Relaxed surfaces of CaSn2O3 (Pcca)

Miller indices refer to the conventional cell with roughly a = 5.5 Å, b = 9.7 Å, c = 9.4 Å. A slab's termination, or an adsorbate's site, needn't be the most stable one. Unless it was free, the lattice is the bulk crystal's, which may come from another functional.

A (010) slab (8 Ca, 24 O and 16 Sn atoms), relaxed in r2SCAN+rVV10:
48
Lattice="5.5055 0 0 0 9.7995 0 0 0 29.754" pbc="T T F"
Sn 3.564 0.962 7.504
Sn 1.942 3.938 7.504
Sn 4.695 5.862 7.504
Sn 0.811 8.837 7.504
O 5.206 0.448 8.672
O 0.299 4.452 8.672
O 3.052 5.347 8.672
O 2.453 9.352 8.672
O 2.753 2.45 8.779
O 0 7.35 8.779
Ca 1.386 1.132 10.142
Ca 4.12 3.768 10.142
Ca 1.367 6.032 10.142
Ca 4.139 8.667 10.142
O 0 2.45 11.488
O 2.753 7.35 11.488
O 3.08 0.455 11.613
O 2.425 4.445 11.613
O 5.178 5.354 11.613
O 0.328 9.345 11.613
Sn 4.728 0.957 12.778
Sn 0.777 3.942 12.778
Sn 3.53 5.857 12.778
Sn 1.976 8.842 12.778
Sn 3.53 0.957 16.976
Sn 1.976 3.942 16.976
Sn 4.728 5.857 16.976
Sn 0.777 8.842 16.976
O 5.178 0.455 18.142
O 0.328 4.445 18.142
O 3.08 5.354 18.142
O 2.425 9.345 18.142
O 2.753 2.45 18.266
O 0 7.35 18.266
Ca 1.367 1.132 19.612
Ca 4.139 3.768 19.612
Ca 1.386 6.032 19.612
Ca 4.12 8.667 19.612
O 0 2.45 20.975
O 2.753 7.35 20.975
O 3.052 0.448 21.082
O 2.453 4.452 21.082
O 5.206 5.347 21.082
O 0.299 9.352 21.082
Sn 4.695 0.962 22.25
Sn 0.811 3.938 22.25
Sn 3.564 5.862 22.25
Sn 1.942 8.837 22.25
